Relaxed structures: F-43m InP(100) on Pa-3 RuS2(100)

2 cells of InP(100) on 1 of RuS2(100), with [001] along [010]; the film is strained by −4.6% and −4.6% in the plane and +5.1% along its normal. The learned potential PET-MAD placed the film on the substrate, for up to three pairs of terminations. DFT then relaxed up to 6 Å on each side of the interface, with the rest of the substrate held and the rest of the film rigid, and the same atoms of each slab alone.

The strained slab of F-43m InP(100) alone (16 In and 16 P atoms), relaxed in r2SCAN+rVV10:
32
Lattice="5.6178 0 0 0 5.6178 0 0 0 38.4" pbc="T T F"
In 4.276 4.619 7.239
P 0.329 0.673 7.559
P 2.604 2.948 7.558
In 4.274 1.81 9.185
In 1.466 4.619 9.186
P 2.877 0.399 10.741
P 0.056 3.22 10.741
In 1.466 1.808 12.284
In 4.275 4.617 12.284
P 0.061 0.404 13.83
P 2.87 3.213 13.83
In 4.275 1.808 15.376
In 1.466 4.617 15.376
P 2.87 0.404 16.922
P 0.061 3.213 16.922
In 1.466 1.808 18.468
In 4.275 4.617 18.468
P 0.061 0.404 20.014
P 2.87 3.213 20.014
In 4.275 1.808 21.56
In 1.466 4.617 21.56
P 2.87 0.404 23.106
P 0.061 3.213 23.106
In 1.466 1.808 24.652
In 4.275 4.617 24.652
P 0.075 0.459 26.196
P 2.864 3.151 26.198
In 1.462 4.605 27.699
In 4.271 1.797 27.827
P 5.08 3.841 29.28
P 3.467 5.384 29.262
In 1.232 5.147 31.137

The interface (16 In, 16 P, 16 Ru and 32 S atoms), relaxed in r2SCAN+rVV10:
80
Lattice="5.6178 0 0 0 5.6178 0 0 0 60.48" pbc="T T F"
S 4.988 0.564 6.793
S 3.441 3.375 6.797
Ru 5.586 2.696 7.494
Ru 2.845 5.503 7.496
S 2.179 2.099 7.999
S 0.631 4.908 8.001
S 4.995 2.156 9.564
S 3.435 4.965 9.567
Ru 2.824 2.804 10.208
Ru 5.607 5.613 10.207
S 2.17 0.631 10.848
S 0.641 3.44 10.847
S 4.989 0.629 12.391
S 3.438 3.438 12.391
Ru 2.809 0 13.02
Ru 0 2.809 13.02
S 2.18 2.18 13.648
S 0.629 4.989 13.648
S 4.989 2.18 15.2
S 3.438 4.989 15.2
Ru 0 0 15.828
Ru 2.809 2.809 15.828
S 2.18 0.629 16.457
S 0.629 3.438 16.457
S 4.989 0.629 18.009
S 3.438 3.438 18.009
Ru 2.809 0 18.637
Ru 0 2.809 18.637
S 2.18 2.18 19.266
S 0.629 4.989 19.266
S 4.989 2.18 20.818
S 3.438 4.989 20.818
Ru 0 0 21.446
Ru 2.809 2.809 21.446
S 2.18 0.629 22.075
S 0.629 3.438 22.075
S 4.984 0.625 23.626
S 3.435 3.439 23.627
Ru 5.61 2.802 24.249
Ru 2.806 5.616 24.259
S 2.166 2.176 24.898
S 0.631 4.982 24.857
S 4.955 2.192 26.422
S 3.405 4.972 26.477
Ru 2.753 2.792 27.059
Ru 5.587 5.613 27.093
S 2.172 0.632 27.704
S 0.63 3.42 27.683
P 5.206 0.892 29.1
In 3.738 2.975 29.701
In 1.415 5.546 30.499
P 5.535 3.808 31.534
P 3.032 1.328 31.701
In 1.388 2.53 33.179
In 4.282 5.302 33.166
P 5.609 1.147 34.725
P 2.8 3.956 34.725
In 4.204 2.552 36.271
In 1.395 5.361 36.271
P 2.8 1.147 37.817
P 5.609 3.956 37.817
In 1.395 2.552 39.363
In 4.204 5.361 39.363
P 5.609 1.147 40.909
P 2.8 3.956 40.909
In 4.204 2.552 42.455
In 1.395 5.361 42.455
P 2.8 1.147 44.001
P 5.609 3.956 44.001
In 1.395 2.552 45.547
In 4.204 5.361 45.547
P 5.609 1.147 47.093
P 2.8 3.956 47.093
In 4.215 2.54 48.637
In 1.387 5.374 48.641
P 2.8 1.155 50.204
P 5.61 3.952 50.201
In 1.685 2.841 51.72
In 3.923 5.076 51.705
P 2.783 3.992 53.561

The strained slab of F-43m InP(100) alone (16 In and 16 P atoms), relaxed in r2SCAN+rVV10:
32
Lattice="5.6178 0 0 0 5.6178 0 0 0 38.4" pbc="T T F"
P 5.485 1.069 6.541
In 1.06 0.028 8.387
In 4.447 2.257 8.39
P 2.745 1.143 9.912
P 5.565 3.944 9.912
In 1.343 2.541 11.478
In 4.137 5.334 11.469
P 5.551 1.127 13.019
P 2.743 3.936 13.019
In 4.147 2.531 14.565
In 1.338 5.34 14.565
P 2.743 1.127 16.111
P 5.551 3.936 16.111
In 1.338 2.531 17.657
In 4.147 5.34 17.657
P 5.551 1.127 19.203
P 2.743 3.936 19.203
In 4.147 2.531 20.749
In 1.338 5.34 20.749
P 2.743 1.127 22.295
P 5.551 3.936 22.295
In 1.338 2.531 23.841
In 4.147 5.34 23.841
P 5.551 1.127 25.387
P 2.743 3.936 25.387
In 4.158 2.519 26.931
In 1.329 5.354 26.936
P 2.743 1.134 28.498
P 5.552 3.931 28.495
In 1.628 2.82 30.015
In 3.865 5.056 29.999
P 2.726 3.971 31.855
